Relaxed point defects in Ti3Si (P63/mmc)

Each is one defect in a periodic cell, named by the atoms that it adds and removes. Nearby atoms may have rearranged, and its site needn't be the most stable one. Unless it was free, the lattice is the bulk crystal's, which may come from another functional.

W in place of one Ti atom (Si12Ti35W), relaxed in r2SCAN:
48
Lattice="8.4436 4.8749 0 -8.4436 4.8749 0 28.1454 0 9.0051" pbc="T T T"
Ti 4.165 1.011 1.122
Si -0.001 3.251 1.128
Si 5.64 3.251 1.128
Ti 8.441 3.252 1.117
W 2.819 3.49 1.127
Ti -1.375 5.737 1.129
Ti 1.338 5.733 1.131
Ti 4.301 5.733 1.123
Ti 7.014 5.736 1.126
Ti 9.917 5.886 1.133
Ti 5.642 8.126 1.138
Si 2.82 8.168 1.128
Si 8.455 1.619 3.378
Ti 11.276 1.626 3.361
Ti 4.283 3.959 3.365
Ti 6.994 4.001 3.382
Ti 9.896 4.001 3.372
Ti 12.605 4.033 3.374
Ti 15.547 4.023 3.383
Si 5.625 6.49 3.378
Ti 8.393 6.493 3.407
Si 11.266 6.51 3.385
Ti 14.118 6.484 3.408
Ti 9.807 8.827 3.36
Ti 18.366 0.842 5.619
Ti 14.081 3.22 5.62
Si 16.893 3.246 5.63
Ti 19.704 3.22 5.639
Si 22.523 3.244 5.642
Ti 12.629 5.734 5.629
Ti 15.538 5.731 5.643
Ti 18.246 5.731 5.617
Ti 21.156 5.734 5.63
Ti 23.862 5.717 5.642
Ti 16.893 8.107 5.631
Si 19.706 8.119 5.618
Ti 22.509 1.625 7.898
Si 25.33 1.618 7.882
Ti 18.238 4.022 7.877
Ti 21.18 4.031 7.886
Ti 23.888 4 7.889
Ti 26.792 4 7.879
Ti 29.503 3.958 7.895
Ti 19.666 6.483 7.852
Si 22.519 6.509 7.876
Ti 25.392 6.491 7.854
Si 28.161 6.49 7.882
Ti 23.979 8.826 7.899

W in place of one Si atom (Si11Ti36W), relaxed in r2SCAN:
48
Lattice="8.4436 4.8749 0 -8.4436 4.8749 0 28.1454 0 9.0051" pbc="T T T"
Ti 4.154 0.825 1.128
Ti 2.859 3.225 1.131
Ti 8.421 3.184 1.126
W 0.092 3.303 1.128
Si 5.64 3.256 1.132
Ti -1.344 5.672 1.129
Ti 1.409 5.739 1.123
Ti 4.291 5.727 1.127
Ti 7.006 5.711 1.127
Ti 9.869 5.749 1.126
Si 2.825 8.131 1.123
Ti 5.634 8.087 1.128
Si 8.449 1.633 3.372
Ti 11.273 1.678 3.381
Ti 4.273 4.044 3.394
Ti 6.986 4.047 3.392
Ti 9.909 4.04 3.369
Ti 12.629 4.028 3.387
Ti 15.498 4.023 3.438
Si 5.628 6.498 3.38
Ti 8.412 6.537 3.438
Si 11.266 6.502 3.378
Ti 14.079 6.562 3.376
Ti 9.8 8.907 3.409
Ti 18.353 0.846 5.63
Ti 14.077 3.191 5.635
Ti 19.716 3.196 5.637
Si 22.519 3.251 5.63
Ti 12.626 5.725 5.622
Ti 15.529 5.725 5.625
Ti 18.247 5.722 5.625
Ti 21.165 5.711 5.635
Ti 23.882 5.712 5.64
Ti 16.888 8.076 5.62
Si 19.706 8.128 5.598
Si 16.892 3.251 5.663
Ti 26.754 4.016 7.823
Ti 19.678 6.535 7.823
Si 25.329 1.625 7.88
Ti 22.525 1.679 7.866
Ti 18.247 4.048 7.873
Ti 21.167 4.037 7.884
Ti 23.885 4.026 7.868
Ti 29.501 4.034 7.853
Si 22.527 6.5 7.888
Si 28.15 6.506 7.882
Ti 25.341 6.562 7.892
Ti 23.977 8.923 7.879
